Relaxed structures from a DFT study of an adlayer of P(CH3)3 on Al-terminated θ-CuAl2(001)

They can include metastable forms and reference structures, such as a clean host or a free molecule. Learned potentials proposed many of the starting structures, and made any amorphous part.

A slab (Al64C9Cu24H27P3), relaxed in rev-vdW-DF2 with the first 48 atoms held:
127
Lattice="12.0884 0 0 0 12.0884 0 0 0 25" pbc="T T F"
Al 3.979 0.957 6
Al 10.023 0.957 6
Al 0.957 2.065 6
Al 7.001 2.065 6
Al 5.088 3.979 6
Al 11.132 3.979 6
Al 2.065 5.088 6
Al 8.11 5.088 6
Al 3.979 7.001 6
Al 10.023 7.001 6
Al 0.957 8.11 6
Al 7.001 8.11 6
Al 5.088 10.023 6
Al 11.132 10.023 6
Al 2.065 11.132 6
Al 8.11 11.132 6
Cu 0 0 7.218
Cu 6.044 0 7.218
Cu 3.022 3.022 7.218
Cu 9.066 3.022 7.218
Cu 0 6.044 7.218
Cu 6.044 6.044 7.218
Cu 3.022 9.066 7.218
Cu 9.066 9.066 7.218
Al 2.065 0.957 8.435
Al 8.11 0.957 8.435
Al 5.088 2.065 8.435
Al 11.132 2.065 8.435
Al 0.957 3.979 8.435
Al 7.001 3.979 8.435
Al 3.979 5.088 8.435
Al 10.023 5.088 8.435
Al 2.065 7.001 8.435
Al 8.11 7.001 8.435
Al 5.088 8.11 8.435
Al 11.132 8.11 8.435
Al 0.957 10.023 8.435
Al 7.001 10.023 8.435
Al 3.979 11.132 8.435
Al 10.023 11.132 8.435
Cu 0 0 9.653
Cu 6.044 0 9.653
Cu 3.022 3.022 9.653
Cu 9.066 3.022 9.653
Cu 0 6.044 9.653
Cu 6.044 6.044 9.653
Cu 3.022 9.066 9.653
Cu 9.066 9.066 9.653
Al 3.958 0.955 10.806
Al 10.028 0.967 10.839
Al 0.935 2.087 10.806
Al 7.007 2.064 10.83
Al 5.104 3.958 10.791
Al 11.144 3.976 10.805
Al 2.069 5.101 10.827
Al 8.156 5.13 10.795
Al 3.974 6.999 10.819
Al 0.94 8.149 10.795
Al 7.018 8.13 10.83
Al 5.124 10.015 10.81
Al 11.135 10.043 10.834
Al 2.06 11.143 10.828
Al 8.141 11.158 10.793
Al 10.054 7.029 10.863
Cu 6.075 0.03 12.125
Cu 9.054 3.028 12.126
Cu 2.993 3.063 12.124
Cu 0.023 6.066 12.136
Cu 6.076 6.08 12.113
Cu 3.042 9.098 12.124
Cu 9.098 9.083 12.134
Cu 12.086 0.01 12.157
Al 6.918 3.952 12.998
Al 3.975 11.211 13.033
Al 2.095 0.975 13.077
Al 5.05 2.091 13.109
Al 11.216 2.201 13.07
Al 3.999 5.141 13.066
Al 10.041 5.094 13.115
Al 2.13 6.999 13.05
Al 8.188 6.966 13.11
Al 5.159 8.178 13.107
Al 11.29 8.274 13.082
Al 7.033 10.05 13.126
Al 9.897 11.26 13.073
Al 8.033 1.063 13.275
Al 1.022 4.075 13.256
Al 1.096 10.139 13.284
P 7.721 1.516 15.712
P 1.298 4.264 15.727
P 1.56 10.251 15.733
H 8.307 3.858 16.014
H 2.78 8.191 16.028
H 5.402 0.936 16.096
H 0.301 2.092 16.131
H 6.547 3.615 16.084
H 11.872 6.152 16.052
H 1.018 7.914 16.073
H 2.952 0.108 16.222
H 2.077 2.037 16.249
H 3.894 10.693 16.199
H 6.458 11.597 16.217
H 10.072 1.484 16.28
H 3.651 4.33 16.277
H 11.054 4.597 16.269
H 2.969 5.967 16.25
H 11.309 10.238 16.34
C 7.514 3.204 16.407
C 1.825 8.573 16.419
H 11.981 11.885 16.38
H 9.352 11.95 16.402
C 6.359 0.569 16.493
C 1.184 2.616 16.525
C 11.976 5.152 16.497
C 2.95 11.146 16.537
C 9.193 0.924 16.634
C 2.783 4.937 16.576
C 0.088 10.839 16.651
H 7.564 3.18 17.508
H 1.853 8.591 17.52
H 6.376 0.674 17.589
H 1.121 2.702 17.621
H 0.012 5.232 17.589
H 2.878 11.074 17.636
H 9.074 1.062 17.72
H 2.663 4.898 17.672
H 0.23 10.758 17.741

A slab (Al64C9Cu24H27P3), relaxed in rev-vdW-DF2 with the first 48 atoms held:
127
Lattice="12.0884 0 0 0 12.0884 0 0 0 25" pbc="T T F"
Al 3.979 0.957 6
Al 10.023 0.957 6
Al 0.957 2.065 6
Al 7.001 2.065 6
Al 5.088 3.979 6
Al 11.132 3.979 6
Al 2.065 5.088 6
Al 8.11 5.088 6
Al 3.979 7.001 6
Al 10.023 7.001 6
Al 0.957 8.11 6
Al 7.001 8.11 6
Al 5.088 10.023 6
Al 11.132 10.023 6
Al 2.065 11.132 6
Al 8.11 11.132 6
Cu 0 0 7.218
Cu 6.044 0 7.218
Cu 3.022 3.022 7.218
Cu 9.066 3.022 7.218
Cu 0 6.044 7.218
Cu 6.044 6.044 7.218
Cu 3.022 9.066 7.218
Cu 9.066 9.066 7.218
Al 2.065 0.957 8.435
Al 8.11 0.957 8.435
Al 5.088 2.065 8.435
Al 11.132 2.065 8.435
Al 0.957 3.979 8.435
Al 7.001 3.979 8.435
Al 3.979 5.088 8.435
Al 10.023 5.088 8.435
Al 2.065 7.001 8.435
Al 8.11 7.001 8.435
Al 5.088 8.11 8.435
Al 11.132 8.11 8.435
Al 0.957 10.023 8.435
Al 7.001 10.023 8.435
Al 3.979 11.132 8.435
Al 10.023 11.132 8.435
Cu 0 0 9.653
Cu 6.044 0 9.653
Cu 3.022 3.022 9.653
Cu 9.066 3.022 9.653
Cu 0 6.044 9.653
Cu 6.044 6.044 9.653
Cu 3.022 9.066 9.653
Cu 9.066 9.066 9.653
Al 3.977 0.976 10.829
Al 9.999 0.963 10.827
Al 0.967 2.083 10.834
Al 6.976 2.088 10.795
Al 5.089 3.983 10.836
Al 11.158 3.978 10.804
Al 2.095 5.12 10.785
Al 8.106 5.091 10.832
Al 3.975 7.004 10.812
Al 10.009 6.995 10.806
Al 0.954 8.133 10.832
Al 6.962 8.139 10.804
Al 11.14 10.03 10.823
Al 2.087 11.172 10.778
Al 8.105 11.158 10.826
Al 5.067 10.034 10.851
Cu 6.021 0.006 12.126
Cu 12.077 0.059 12.13
Cu 3.03 3.035 12.141
Cu 9.051 3.051 12.125
Cu 6.054 6.039 12.137
Cu 0.025 6.109 12.123
Cu 3.001 9.082 12.128
Cu 9.043 9.105 12.119
Al 8.174 6.989 13.032
Al 8.072 0.992 13.133
Al 5.198 2.174 13.071
Al 11.169 2.179 13.064
Al 0.958 4.041 13.068
Al 10.041 5.136 13.078
Al 3.88 5.211 13.062
Al 5.054 8.101 13.148
Al 11.145 8.209 13.075
Al 6.918 9.974 13.098
Al 0.929 10.078 13.064
Al 9.953 11.215 13.101
Al 3.834 11.267 13.051
Al 1.978 1.064 13.267
Al 7.077 4.054 13.267
Al 2.01 7.105 13.267
P 1.69 1.359 15.726
P 7.429 4.393 15.719
P 1.66 7.404 15.724
H 9.819 4.117 16.048
H 0.066 5.585 15.972
H 0.076 11.652 16.025
H 8.96 2.559 16.132
H 2.503 3.606 16.094
H 6.541 6.624 16.09
H 8.318 6.614 16.14
H 11.375 7.171 16.127
H 2.449 9.649 16.142
H 11.412 1.159 16.184
H 0.728 3.526 16.207
H 0.667 9.562 16.182
H 4.015 1.139 16.347
H 5.115 3.976 16.323
H 3.218 5.628 16.312
H 3.227 11.644 16.298
H 6.089 2.489 16.395
C 8.924 3.614 16.445
C 0.171 6.584 16.417
H 3.961 7.234 16.444
C 0.208 0.564 16.458
C 1.661 3.024 16.494
C 7.418 6.072 16.462
C 1.592 9.063 16.502
C 3.099 0.596 16.623
C 6.08 3.559 16.649
C 3.051 6.654 16.662
H 8.911 3.679 17.544
H 0.227 6.508 17.515
H 0.288 0.496 17.554
H 1.734 2.96 17.593
H 7.385 6.017 17.562
H 1.622 8.99 17.601
H 2.953 0.64 17.714
H 6.197 3.691 17.736
H 2.857 6.661 17.747

A slab (Al64C9Cu24H27P3), relaxed in rev-vdW-DF2 with the first 48 atoms held:
127
Lattice="12.0884 0 0 0 12.0884 0 0 0 25" pbc="T T F"
Al 3.979 0.957 6
Al 10.023 0.957 6
Al 0.957 2.065 6
Al 7.001 2.065 6
Al 5.088 3.979 6
Al 11.132 3.979 6
Al 2.065 5.088 6
Al 8.11 5.088 6
Al 3.979 7.001 6
Al 10.023 7.001 6
Al 0.957 8.11 6
Al 7.001 8.11 6
Al 5.088 10.023 6
Al 11.132 10.023 6
Al 2.065 11.132 6
Al 8.11 11.132 6
Cu 0 0 7.218
Cu 6.044 0 7.218
Cu 3.022 3.022 7.218
Cu 9.066 3.022 7.218
Cu 0 6.044 7.218
Cu 6.044 6.044 7.218
Cu 3.022 9.066 7.218
Cu 9.066 9.066 7.218
Al 2.065 0.957 8.435
Al 8.11 0.957 8.435
Al 5.088 2.065 8.435
Al 11.132 2.065 8.435
Al 0.957 3.979 8.435
Al 7.001 3.979 8.435
Al 3.979 5.088 8.435
Al 10.023 5.088 8.435
Al 2.065 7.001 8.435
Al 8.11 7.001 8.435
Al 5.088 8.11 8.435
Al 11.132 8.11 8.435
Al 0.957 10.023 8.435
Al 7.001 10.023 8.435
Al 3.979 11.132 8.435
Al 10.023 11.132 8.435
Cu 0 0 9.653
Cu 6.044 0 9.653
Cu 3.022 3.022 9.653
Cu 9.066 3.022 9.653
Cu 0 6.044 9.653
Cu 6.044 6.044 9.653
Cu 3.022 9.066 9.653
Cu 9.066 9.066 9.653
Al 3.962 0.936 10.791
Al 10.011 0.954 10.806
Al 0.91 2.108 10.795
Al 6.998 2.079 10.826
Al 5.093 3.977 10.819
Al 2.049 5.109 10.83
Al 8.127 5.126 10.795
Al 3.943 6.993 10.81
Al 10.02 7.021 10.833
Al 0.926 8.136 10.793
Al 7.007 8.12 10.828
Al 5.109 10.02 10.805
Al 11.126 10.034 10.839
Al 2.059 11.13 10.83
Al 8.132 11.153 10.806
Al 11.101 4.006 10.862
Cu 0.013 0.005 12.126
Cu 6.074 0.04 12.123
Cu 9.044 3.044 12.136
Cu 2.991 3.059 12.113
Cu 6.025 6.075 12.125
Cu 12.058 6.061 12.133
Cu 2.992 9.096 12.124
Cu 9.069 9.076 12.157
Al 2.148 0.932 12.999
Al 5.091 8.187 13.035
Al 5.067 2.117 13.066
Al 11.114 2.072 13.116
Al 0.879 3.945 13.109
Al 6.936 3.975 13.051
Al 3.908 5.157 13.107
Al 9.868 5.25 13.081
Al 2.033 7.03 13.127
Al 11.258 8.238 13.072
Al 6.97 10.038 13.075
Al 4.015 11.159 13.105
Al 9.942 11.265 13.072
Al 8.047 1.052 13.254
Al 7.973 7.114 13.281
Al 1.035 10.128 13.276
P 7.763 1.229 15.726
P 7.524 7.221 15.732
P 1.359 10.577 15.713
H 0.717 0.816 16.012
H 6.348 5.137 16.038
H 2.483 0.615 16.081
H 9.294 3.1 16.065
H 8.116 4.897 16.073
H 3.695 10.056 16.081
H 8.752 11.143 16.125
H 5.186 7.627 16.205
H 2.674 8.602 16.209
H 6.107 9.144 16.237
H 6.975 11.086 16.216
H 5.408 1.304 16.267
H 10.093 1.536 16.289
H 6.099 2.938 16.255
H 9.866 7.24 16.328
H 11.103 10.485 16.302
C 1.526 0.182 16.405
C 7.297 5.54 16.422
H 9.178 8.88 16.355
H 11.863 8.881 16.413
C 9.176 2.102 16.509
C 6.125 8.091 16.545
C 2.749 9.665 16.484
C 7.864 11.663 16.51
C 6.279 1.904 16.575
C 8.994 7.835 16.638
C 11.999 9.946 16.646
H 1.479 0.158 17.506
H 7.275 5.559 17.524
H 9.043 2.184 17.599
H 6.199 8.014 17.642
H 2.737 9.77 17.581
H 7.911 11.739 17.609
H 6.394 1.857 17.67
H 8.859 7.762 17.729
H 0.036 10.084 17.731

A slab (Al64C9Cu24H27P3), relaxed in rev-vdW-DF2 with the first 48 atoms held:
127
Lattice="12.0884 0 0 0 12.0884 0 0 0 25" pbc="T T F"
Al 3.979 0.957 6
Al 10.023 0.957 6
Al 0.957 2.065 6
Al 7.001 2.065 6
Al 5.088 3.979 6
Al 11.132 3.979 6
Al 2.065 5.088 6
Al 8.11 5.088 6
Al 3.979 7.001 6
Al 10.023 7.001 6
Al 0.957 8.11 6
Al 7.001 8.11 6
Al 5.088 10.023 6
Al 11.132 10.023 6
Al 2.065 11.132 6
Al 8.11 11.132 6
Cu 0 0 7.218
Cu 6.044 0 7.218
Cu 3.022 3.022 7.218
Cu 9.066 3.022 7.218
Cu 0 6.044 7.218
Cu 6.044 6.044 7.218
Cu 3.022 9.066 7.218
Cu 9.066 9.066 7.218
Al 2.065 0.957 8.435
Al 8.11 0.957 8.435
Al 5.088 2.065 8.435
Al 11.132 2.065 8.435
Al 0.957 3.979 8.435
Al 7.001 3.979 8.435
Al 3.979 5.088 8.435
Al 10.023 5.088 8.435
Al 2.065 7.001 8.435
Al 8.11 7.001 8.435
Al 5.088 8.11 8.435
Al 11.132 8.11 8.435
Al 0.957 10.023 8.435
Al 7.001 10.023 8.435
Al 3.979 11.132 8.435
Al 10.023 11.132 8.435
Cu 0 0 9.653
Cu 6.044 0 9.653
Cu 3.022 3.022 9.653
Cu 9.066 3.022 9.653
Cu 0 6.044 9.653
Cu 6.044 6.044 9.653
Cu 3.022 9.066 9.653
Cu 9.066 9.066 9.653
Al 3.966 0.957 10.815
Al 0.936 2.099 10.793
Al 7.009 2.078 10.825
Al 5.113 3.966 10.813
Al 11.133 3.997 10.834
Al 2.05 5.096 10.83
Al 8.141 5.117 10.794
Al 3.946 6.989 10.796
Al 10.031 7.01 10.834
Al 0.938 8.133 10.796
Al 7.015 8.11 10.832
Al 5.119 10.007 10.796
Al 11.145 10.02 10.806
Al 2.065 11.149 10.83
Al 8.144 11.156 10.809
Al 10.043 0.973 10.856
Cu 0.016 0.014 12.137
Cu 6.073 0.022 12.113
Cu 9.088 3.037 12.133
Cu 3.029 3.06 12.124
Cu 6.062 6.06 12.122
Cu 12.086 6.051 12.146
Cu 3.005 9.111 12.123
Cu 9.068 9.054 12.138
Al 3.955 5.173 13.039
Al 5.091 8.162 13.044
Al 3.978 11.212 13.042
Al 8.174 0.924 13.113
Al 2.101 0.986 13.077
Al 5.112 2.092 13.126
Al 11.271 2.216 13.075
Al 6.981 3.954 13.079
Al 9.902 5.225 13.062
Al 2.08 7.035 13.079
Al 11.251 8.245 13.063
Al 6.969 10.018 13.077
Al 10.027 11.139 13.11
Al 1.073 4.08 13.274
Al 8.012 7.083 13.27
Al 1.046 10.127 13.271
P 1.379 4.365 15.732
P 7.655 7.314 15.729
P 1.369 10.418 15.729
H 11.899 6.208 15.921
H 11.903 0.184 15.956
H 2.998 0.104 16.138
H 2.973 6.163 16.142
H 9.964 7.923 16.14
H 11.126 4.641 16.235
H 6.959 5.047 16.248
H 8.729 5.193 16.225
H 5.273 7.423 16.193
H 6.016 9.04 16.231
H 8.897 9.347 16.157
H 0.411 2.23 16.323
H 2.193 2.164 16.328
H 3.725 4.563 16.3
H 2.189 8.216 16.316
H 0.409 8.27 16.303
H 3.726 10.582 16.266
H 11.124 10.716 16.286
C 12.022 5.246 16.439
C 2.828 5.153 16.546
C 6.149 7.993 16.537
C 8.995 8.304 16.495
C 2.839 11.18 16.529
C 12.033 11.307 16.465
C 1.322 2.765 16.624
C 7.804 5.682 16.558
C 1.313 8.811 16.612
H 0.04 5.404 17.523
H 0.08 11.463 17.547
H 2.695 5.19 17.64
H 6.23 7.924 17.635
H 8.953 8.26 17.595
H 2.72 11.203 17.625
H 1.328 2.914 17.715
H 7.804 5.79 17.654
H 1.313 8.953 17.704

A slab (Al64C12Cu24H36P4), relaxed in rev-vdW-DF2 with the first 48 atoms held:
140
Lattice="12.0884 0 0 0 12.0884 0 0 0 25" pbc="T T F"
Al 3.979 0.957 6
Al 10.023 0.957 6
Al 0.957 2.065 6
Al 7.001 2.065 6
Al 5.088 3.979 6
Al 11.132 3.979 6
Al 2.065 5.088 6
Al 8.11 5.088 6
Al 3.979 7.001 6
Al 10.023 7.001 6
Al 0.957 8.11 6
Al 7.001 8.11 6
Al 5.088 10.023 6
Al 11.132 10.023 6
Al 2.065 11.132 6
Al 8.11 11.132 6
Cu 0 0 7.218
Cu 6.044 0 7.218
Cu 3.022 3.022 7.218
Cu 9.066 3.022 7.218
Cu 0 6.044 7.218
Cu 6.044 6.044 7.218
Cu 3.022 9.066 7.218
Cu 9.066 9.066 7.218
Al 2.065 0.957 8.435
Al 8.11 0.957 8.435
Al 5.088 2.065 8.435
Al 11.132 2.065 8.435
Al 0.957 3.979 8.435
Al 7.001 3.979 8.435
Al 3.979 5.088 8.435
Al 10.023 5.088 8.435
Al 2.065 7.001 8.435
Al 8.11 7.001 8.435
Al 5.088 8.11 8.435
Al 11.132 8.11 8.435
Al 0.957 10.023 8.435
Al 7.001 10.023 8.435
Al 3.979 11.132 8.435
Al 10.023 11.132 8.435
Cu 0 0 9.653
Cu 6.044 0 9.653
Cu 3.022 3.022 9.653
Cu 9.066 3.022 9.653
Cu 0 6.044 9.653
Cu 6.044 6.044 9.653
Cu 3.022 9.066 9.653
Cu 9.066 9.066 9.653
Al 3.947 0.947 10.801
Al 10.03 0.973 10.841
Al 0.925 2.097 10.792
Al 7.017 2.077 10.831
Al 5.119 3.969 10.801
Al 11.125 3.995 10.841
Al 2.049 5.099 10.831
Al 8.141 5.119 10.792
Al 3.947 6.991 10.801
Al 10.03 7.017 10.841
Al 0.925 8.141 10.792
Al 7.017 8.121 10.831
Al 5.119 10.013 10.801
Al 11.125 10.039 10.841
Al 2.049 11.143 10.831
Al 8.141 11.163 10.792
Cu 6.06 0.04 12.118
Cu 12.083 0.005 12.144
Cu 9.072 3.027 12.144
Cu 3.007 3.062 12.118
Cu 12.082 6.05 12.144
Cu 6.059 6.083 12.118
Cu 3.007 9.106 12.118
Cu 9.072 9.071 12.144
Al 5.103 2.142 13.043
Al 3.963 5.165 13.042
Al 5.103 8.187 13.042
Al 3.964 11.209 13.042
Al 2.083 0.983 13.074
Al 11.25 2.196 13.073
Al 6.984 4.005 13.074
Al 9.904 5.219 13.073
Al 2.082 7.027 13.074
Al 11.251 8.241 13.073
Al 6.984 10.049 13.074
Al 9.906 11.262 13.073
Al 8.02 1.044 13.262
Al 1.047 4.067 13.262
Al 8.018 7.089 13.263
Al 1.048 10.112 13.263
P 7.672 1.358 15.722
P 1.399 4.381 15.722
P 7.66 7.403 15.723
P 1.405 10.425 15.723
H 11.966 0.21 15.91
H 9.186 3.241 15.897
H 11.969 6.259 15.904
H 9.189 9.273 15.912
H 3.024 0.117 16.125
H 6.04 3.126 16.129
H 3.025 6.154 16.128
H 6.044 9.185 16.125
H 10.003 1.704 16.242
H 11.155 4.719 16.243
H 9.994 7.728 16.247
H 11.16 10.754 16.247
H 5.319 1.512 16.285
H 2.174 2.17 16.348
H 0.396 2.269 16.344
H 3.752 4.542 16.284
H 6.871 5.196 16.341
H 8.65 5.286 16.349
H 5.309 7.579 16.28
H 2.188 8.217 16.342
H 0.409 8.311 16.349
H 3.756 10.597 16.282
H 8.687 11.341 16.345
C 9.088 2.285 16.431
C 12.069 5.301 16.434
C 9.084 8.314 16.439
H 6.909 11.233 16.352
C 12.071 11.339 16.438
C 6.204 2.119 16.535
C 2.865 5.146 16.534
C 6.198 8.178 16.532
C 2.868 11.198 16.532
C 1.315 2.793 16.638
C 7.732 5.814 16.638
C 1.329 8.837 16.638
C 7.765 11.86 16.64
H 8.969 2.457 17.513
H 0.099 5.47 17.517
H 8.964 8.479 17.522
H 0.102 11.506 17.521
H 6.334 2.157 17.63
H 2.735 5.184 17.629
H 6.326 8.215 17.627
H 2.739 11.236 17.627
H 1.325 2.954 17.728
H 7.716 5.974 17.728
H 1.344 8.997 17.728
H 7.757 12.023 17.73

A slab (Al64C12Cu24H36P4), relaxed in rev-vdW-DF2 with the first 48 atoms held:
140
Lattice="12.0884 0 0 0 12.0884 0 0 0 25" pbc="T T F"
Al 3.979 0.957 6
Al 10.023 0.957 6
Al 0.957 2.065 6
Al 7.001 2.065 6
Al 5.088 3.979 6
Al 11.132 3.979 6
Al 2.065 5.088 6
Al 8.11 5.088 6
Al 3.979 7.001 6
Al 10.023 7.001 6
Al 0.957 8.11 6
Al 7.001 8.11 6
Al 5.088 10.023 6
Al 11.132 10.023 6
Al 2.065 11.132 6
Al 8.11 11.132 6
Cu 0 0 7.218
Cu 6.044 0 7.218
Cu 3.022 3.022 7.218
Cu 9.066 3.022 7.218
Cu 0 6.044 7.218
Cu 6.044 6.044 7.218
Cu 3.022 9.066 7.218
Cu 9.066 9.066 7.218
Al 2.065 0.957 8.435
Al 8.11 0.957 8.435
Al 5.088 2.065 8.435
Al 11.132 2.065 8.435
Al 0.957 3.979 8.435
Al 7.001 3.979 8.435
Al 3.979 5.088 8.435
Al 10.023 5.088 8.435
Al 2.065 7.001 8.435
Al 8.11 7.001 8.435
Al 5.088 8.11 8.435
Al 11.132 8.11 8.435
Al 0.957 10.023 8.435
Al 7.001 10.023 8.435
Al 3.979 11.132 8.435
Al 10.023 11.132 8.435
Cu 0 0 9.653
Cu 6.044 0 9.653
Cu 3.022 3.022 9.653
Cu 9.066 3.022 9.653
Cu 0 6.044 9.653
Cu 6.044 6.044 9.653
Cu 3.022 9.066 9.653
Cu 9.066 9.066 9.653
Al 3.986 0.974 10.84
Al 10.001 0.962 10.813
Al 0.964 2.087 10.832
Al 6.964 2.104 10.784
Al 5.08 3.996 10.84
Al 11.151 3.985 10.815
Al 2.102 5.127 10.784
Al 8.102 5.109 10.833
Al 3.987 7.019 10.843
Al 10.004 7.005 10.815
Al 0.966 8.131 10.834
Al 6.965 8.149 10.785
Al 5.08 10.041 10.843
Al 11.153 10.027 10.814
Al 2.101 11.171 10.784
Al 8.101 11.152 10.833
Cu 6.042 0.009 12.137
Cu 0.013 0.061 12.121
Cu 3.021 3.031 12.135
Cu 9.049 3.084 12.122
Cu 0.017 6.106 12.123
Cu 6.044 6.057 12.135
Cu 3.025 9.079 12.136
Cu 9.053 9.126 12.122
Al 8.116 1.012 13.061
Al 5.183 2.173 13.077
Al 11.154 2.169 13.067
Al 0.947 4.032 13.06
Al 3.885 5.194 13.078
Al 10.002 5.187 13.074
Al 8.122 7.05 13.06
Al 5.189 8.224 13.082
Al 11.159 8.211 13.07
Al 0.947 10.076 13.06
Al 3.875 11.249 13.08
Al 9.995 11.236 13.065
Al 7.05 4.064 13.248
Al 2.018 7.084 13.249
Al 2.003 1.048 13.257
Al 7.061 10.114 13.257
P 1.601 1.365 15.715
P 7.39 4.386 15.711
P 1.683 7.415 15.712
P 7.461 10.427 15.716
H 9.025 8.578 15.935
H 0.015 11.623 15.948
H 9.024 2.614 16.014
H 0.037 5.656 16.03
H 11.317 1.115 16.112
H 2.352 3.623 16.144
H 9.763 4.222 16.145
H 6.537 6.617 16.078
H 2.574 9.628 16.072
H 9.83 10.147 16.112
H 8.512 0.469 16.178
H 6.737 0.603 16.159
H 0.575 3.509 16.172
H 8.313 6.568 16.199
H 11.397 7.269 16.152
H 0.796 9.619 16.175
H 5.915 2.547 16.316
H 3.149 5.571 16.324
H 5.898 8.672 16.346
C 0.115 0.531 16.402
H 3.905 1.182 16.427
C 8.891 3.618 16.439
H 5.081 4.109 16.374
C 0.178 6.662 16.448
H 3.99 7.13 16.372
C 8.937 9.571 16.397
H 5.158 10.281 16.435
H 3.13 11.676 16.361
C 1.503 3.022 16.5
C 7.388 6.05 16.483
C 1.707 9.083 16.473
C 7.58 12.079 16.508
C 6.015 3.591 16.639
C 3.054 6.617 16.642
C 2.986 0.629 16.675
C 6.066 9.706 16.673
H 0.169 0.448 17.5
H 8.825 3.561 17.538
H 0.247 6.612 17.547
H 8.881 9.479 17.494
H 1.527 2.949 17.6
H 7.311 5.986 17.581
H 1.772 9.025 17.572
H 7.56 12 17.607
H 6.176 3.642 17.728
H 2.895 6.674 17.731
H 2.801 0.678 17.76
H 6.255 9.739 17.758

A slab (Al64C12Cu24H36P4), relaxed in rev-vdW-DF2 with the first 48 atoms held:
140
Lattice="12.0884 0 0 0 12.0884 0 0 0 25" pbc="T T F"
Al 3.979 0.957 6
Al 10.023 0.957 6
Al 0.957 2.065 6
Al 7.001 2.065 6
Al 5.088 3.979 6
Al 11.132 3.979 6
Al 2.065 5.088 6
Al 8.11 5.088 6
Al 3.979 7.001 6
Al 10.023 7.001 6
Al 0.957 8.11 6
Al 7.001 8.11 6
Al 5.088 10.023 6
Al 11.132 10.023 6
Al 2.065 11.132 6
Al 8.11 11.132 6
Cu 0 0 7.218
Cu 6.044 0 7.218
Cu 3.022 3.022 7.218
Cu 9.066 3.022 7.218
Cu 0 6.044 7.218
Cu 6.044 6.044 7.218
Cu 3.022 9.066 7.218
Cu 9.066 9.066 7.218
Al 2.065 0.957 8.435
Al 8.11 0.957 8.435
Al 5.088 2.065 8.435
Al 11.132 2.065 8.435
Al 0.957 3.979 8.435
Al 7.001 3.979 8.435
Al 3.979 5.088 8.435
Al 10.023 5.088 8.435
Al 2.065 7.001 8.435
Al 8.11 7.001 8.435
Al 5.088 8.11 8.435
Al 11.132 8.11 8.435
Al 0.957 10.023 8.435
Al 7.001 10.023 8.435
Al 3.979 11.132 8.435
Al 10.023 11.132 8.435
Cu 0 0 9.653
Cu 6.044 0 9.653
Cu 3.022 3.022 9.653
Cu 9.066 3.022 9.653
Cu 0 6.044 9.653
Cu 6.044 6.044 9.653
Cu 3.022 9.066 9.653
Cu 9.066 9.066 9.653
Al 9.992 0.948 10.801
Al 3.986 0.973 10.842
Al 0.973 2.076 10.83
Al 6.97 2.097 10.792
Al 5.082 3.996 10.841
Al 11.163 3.969 10.801
Al 2.098 5.12 10.792
Al 8.093 5.1 10.831
Al 3.986 7.018 10.842
Al 9.991 6.992 10.801
Al 0.973 8.121 10.83
Al 6.97 8.141 10.792
Al 5.082 10.04 10.841
Al 11.164 10.013 10.801
Al 8.093 11.144 10.831
Al 2.098 11.164 10.792
Cu 0.017 0.039 12.118
Cu 6.04 0.006 12.145
Cu 3.029 3.028 12.144
Cu 9.052 3.063 12.118
Cu 0.016 6.084 12.118
Cu 6.039 6.05 12.145
Cu 3.029 9.072 12.144
Cu 9.052 9.107 12.118
Al 11.146 2.14 13.044
Al 10.007 5.168 13.04
Al 11.146 8.186 13.043
Al 10.007 11.211 13.04
Al 8.126 0.986 13.076
Al 5.208 2.199 13.072
Al 0.938 4.002 13.071
Al 3.862 5.219 13.074
Al 8.126 7.031 13.077
Al 5.208 8.243 13.073
Al 0.94 10.047 13.073
Al 3.862 11.262 13.074
Al 1.977 1.045 13.261
Al 7.094 4.069 13.266
Al 1.976 7.09 13.262
Al 7.094 10.112 13.265
P 1.629 1.355 15.721
P 7.453 4.394 15.725
P 1.624 7.397 15.723
P 7.448 10.438 15.725
H 5.967 0.259 15.883
H 3.177 3.21 15.916
H 5.969 6.3 15.893
H 3.174 9.25 15.926
H 9.1 0.1 16.123
H 0.023 3.145 16.133
H 9.101 6.149 16.123
H 0.022 9.19 16.134
H 5.124 4.779 16.237
H 5.119 10.829 16.231
H 11.367 1.542 16.284
H 3.963 1.656 16.254
H 9.809 4.529 16.283
H 0.801 5.204 16.339
H 2.581 5.256 16.32
H 11.362 7.588 16.282
H 3.959 7.693 16.255
H 9.802 10.567 16.286
H 0.812 11.249 16.343
H 2.592 11.306 16.321
H 8.173 2.164 16.354
C 3.059 2.252 16.443
H 6.399 2.319 16.381
C 6.048 5.344 16.428
H 8.158 8.207 16.361
C 3.055 8.289 16.447
H 6.385 8.368 16.381
C 6.044 11.393 16.422
C 0.172 2.135 16.536
C 8.93 5.144 16.532
C 0.168 8.178 16.536
C 8.925 11.185 16.534
C 1.678 5.801 16.627
C 1.688 11.849 16.628
C 7.34 2.816 16.654
C 7.326 8.862 16.657
H 2.937 2.419 17.525
H 6.167 5.516 17.51
H 2.935 8.45 17.531
H 6.161 11.568 17.504
H 0.303 2.168 17.63
H 8.802 5.186 17.627
H 0.297 8.209 17.631
H 8.796 11.229 17.628
H 7.373 2.985 17.742
H 1.682 5.954 17.718
H 7.355 9.034 17.745
H 1.693 12.004 17.719
